Relaxed crystal structures

Cs2KSbF6 (Fm-3m), relaxed in r2SCAN:
{"group": "Fm-3m", "cell": {"a": 9.486}, "sites": [["Cs", "8c", 0.25, 0.25, 0.25], ["K", "4a", 0, 0, 0], ["Sb", "4b", 0.5, 0.5, 0.5], ["F", "24e", 0.2685, 0, 0]]}

Rb2KAsBr6 (Fm-3m), relaxed in r2SCAN:
{"group": "Fm-3m", "cell": {"a": 11.43}, "sites": [["Rb", "8c", 0.25, 0.25, 0.25], ["K", "4a", 0, 0, 0], ["As", "4b", 0.5, 0.5, 0.5], ["Br", "24e", 0.269, 0, 0]]}

Cs2KSbBr6 (Fm-3m), relaxed in r2SCAN:
{"group": "Fm-3m", "cell": {"a": 11.797}, "sites": [["Cs", "8c", 0.25, 0.25, 0.25], ["K", "4a", 0, 0, 0], ["Sb", "4b", 0.5, 0.5, 0.5], ["Br", "24e", 0.2631, 0, 0]]}

Cs2KAsF6 (Fm-3m), relaxed in r2SCAN:
{"group": "Fm-3m", "cell": {"a": 9.232}, "sites": [["Cs", "8c", 0.25, 0.25, 0.25], ["K", "4a", 0, 0, 0], ["As", "4b", 0.5, 0.5, 0.5], ["F", "24e", 0.2768, 0, 0]]}

Rb2KSbF6 (Fm-3m), relaxed in r2SCAN:
{"group": "Fm-3m", "cell": {"a": 9.368}, "sites": [["Rb", "8c", 0.25, 0.25, 0.25], ["K", "4a", 0, 0, 0], ["Sb", "4b", 0.5, 0.5, 0.5], ["F", "24e", 0.2669, 0, 0]]}

Rb2KSbBr6 (Fm-3m), relaxed in r2SCAN:
{"group": "Fm-3m", "cell": {"a": 11.742}, "sites": [["Rb", "8c", 0.25, 0.25, 0.25], ["K", "4a", 0, 0, 0], ["Sb", "4b", 0.5, 0.5, 0.5], ["Br", "24e", 0.2625, 0, 0]]}

Cs2KAsBr6 (Fm-3m), relaxed in r2SCAN:
{"group": "Fm-3m", "cell": {"a": 11.506}, "sites": [["Cs", "8c", 0.25, 0.25, 0.25], ["K", "4a", 0, 0, 0], ["As", "4b", 0.5, 0.5, 0.5], ["Br", "24e", 0.2698, 0, 0]]}
